Relaxed surfaces of BiPaO4 (R-3m)

Miller indices refer to the conventional cell with roughly a = 3.9 Å, c = 18.8 Å. A slab's termination, or an adsorbate's site, needn't be the most stable one. Unless it was free, the lattice is the bulk crystal's, which may come from another functional.

A (01-12) slab (5 Bi, 20 O and 5 Pa atoms), relaxed in r2SCAN:
30
Lattice="3.8972 0 0 0 6.6785 0 0 0 29.905" pbc="T T F"
O 0 1.853 7.788
O 1.949 5.805 7.908
Pa 1.949 1.075 8.601
Bi 0 4.473 8.672
O 1.949 3.192 9.336
O 0 0.011 9.553
O 1.949 0.962 10.939
O 0 4.478 10.924
Bi 1.949 3.23 11.725
Pa 0 6.608 11.781
O 0 1.99 12.53
O 1.949 5.628 12.574
O 0 6.416 14.079
O 1.949 3.427 14.258
Bi 0 2.13 14.952
Pa 1.949 5.469 14.952
O 1.949 0.833 15.647
O 0 4.523 15.826
O 1.949 5.311 17.331
O 0 2.27 17.375
Pa 0 4.331 18.124
Bi 1.949 1.031 18.18
O 1.949 3.298 18.966
O 0 6.461 18.981
O 0 4.249 20.352
O 1.949 1.068 20.569
Bi 0 6.465 21.233
Pa 1.949 3.185 21.304
O 1.949 5.133 21.997
O 0 2.407 22.117

A (10-11) slab (10 Bi, 40 O and 10 Pa atoms), relaxed in r2SCAN:
60
Lattice="6.6785 0 0 2.2742 7.4552 0 0 0 32.1116" pbc="T T F"
Bi 6.316 0.127 7.914
O 4.175 0.76 8.159
O 5.135 4.517 8.357
O 7.731 5.998 9.039
O 6.446 1.903 9.062
O 3.62 7.077 9.289
Pa 4.478 2.76 9.449
Pa 5.605 6.381 9.416
O 2.481 3.319 9.853
O 3.482 0.91 10.661
O 4.601 4.776 10.777
Bi 1.216 1.765 11.03
Bi 2.212 5.327 11.041
O 5.421 2.447 11.499
O 6.632 6.095 11.515
O 7.717 3.738 12.227
O 6.541 0.057 12.355
Pa 4.485 0.662 12.721
Pa 5.596 4.404 12.753
O 2.417 1.294 13.105
O 3.507 5.035 13.191
O 4.634 2.662 13.936
O 5.77 6.381 13.931
Bi 3.396 7.1 14.329
Bi 2.322 3.395 14.432
O 5.43 0.385 14.846
O 6.585 4.092 14.799
O 0.991 1.736 15.718
O 2.101 5.456 15.671
Pa 5.613 2.362 16.056
Pa 6.751 6.09 16.056
O 3.558 2.988 16.393
O 4.722 6.724 16.441
O 4.642 0.633 17.313
O 5.796 4.339 17.265
Bi 2.226 1.329 17.68
Bi 3.427 5.08 17.783
O 6.593 2.062 18.175
O 7.731 5.798 18.181
O 3.316 7.145 18.921
O 2.132 3.43 19.007
Pa 5.631 0.32 19.358
Pa 6.741 4.062 19.391
O 4.686 4.667 19.756
O 3.51 0.987 19.885
O 5.806 2.277 20.613
O 6.869 6.085 20.597
Bi 3.333 2.959 21.082
Bi 4.61 6.853 21.071
O 8.9 7.404 21.334
O 7.745 3.814 21.451
O 2.067 1.405 22.259
Pa 6.749 1.964 22.662
Pa 7.896 5.798 22.695
O 3.202 5.102 22.823
O 4.781 2.822 23.05
O 5.77 6.182 23.072
O 6.091 0.208 23.754
O 7.052 3.964 23.952
Bi 4.911 4.598 24.198

A (0001) slab (4 Bi, 16 O and 4 Pa atoms), relaxed in r2SCAN:
24
Lattice="3.8972 0 0 0 6.7501 0 0 0 28.0761" pbc="T T F"
Bi 0 6.625 8.034
O 1.949 0.745 8.619
O 0 4.668 8.766
O 0 0.128 10.194
O 1.949 3.303 10.389
Pa 1.949 1.172 10.926
Pa 0 4.456 10.861
O 1.949 5.685 11.453
O 0 2.203 11.604
O 0 4.509 13.023
O 1.949 1.12 13.137
Bi 1.949 5.642 14.006
Bi 0 2.233 14.07
O 0 0.005 14.939
O 1.949 3.366 15.053
O 1.949 5.672 16.472
O 0 2.19 16.623
Pa 1.949 3.42 17.215
Pa 0 6.703 17.15
O 0 4.572 17.687
O 1.949 0.997 17.882
O 1.949 3.207 19.31
O 0 0.38 19.458
Bi 1.949 1.25 20.042

A (11-20) slab (6 Bi, 24 O and 6 Pa atoms), relaxed in r2SCAN:
36
Lattice="6.6785 0 0 -2.2742 6.3555 0 0 0 25.243" pbc="T T F"
Bi 0 0 7.829
O 2.427 1.024 7.776
O 0.18 2.461 7.771
O 4.224 3.894 7.771
O 1.977 5.332 7.776
Pa 2.202 3.178 7.964
O 5.448 0.719 9.443
Bi -1.137 3.178 9.439
O -1.044 5.637 9.443
Pa 3.339 0 9.548
O 3.224 2.359 9.781
O 1.18 3.997 9.781
O 2.362 0.837 11.598
O 2.043 5.519 11.598
Pa 2.202 3.178 11.733
Bi 0 0 11.792
O 0.144 2.425 11.756
O 4.26 3.93 11.756
Pa 3.339 0 13.51
O 5.397 0.753 13.487
Bi -1.137 3.178 13.451
O -0.993 5.603 13.487
O 3.18 2.341 13.645
O 1.225 4.015 13.645
O 2.317 0.819 15.462
O 2.087 5.537 15.462
Pa 2.202 3.178 15.695
Bi 0 0 15.804
O 0.093 2.459 15.8
O 4.311 3.897 15.8
Pa 3.339 0 17.279
Bi -1.137 3.178 17.414
O 5.362 0.717 17.472
O 3.114 2.154 17.467
O 1.29 4.201 17.467
O -0.957 5.639 17.472
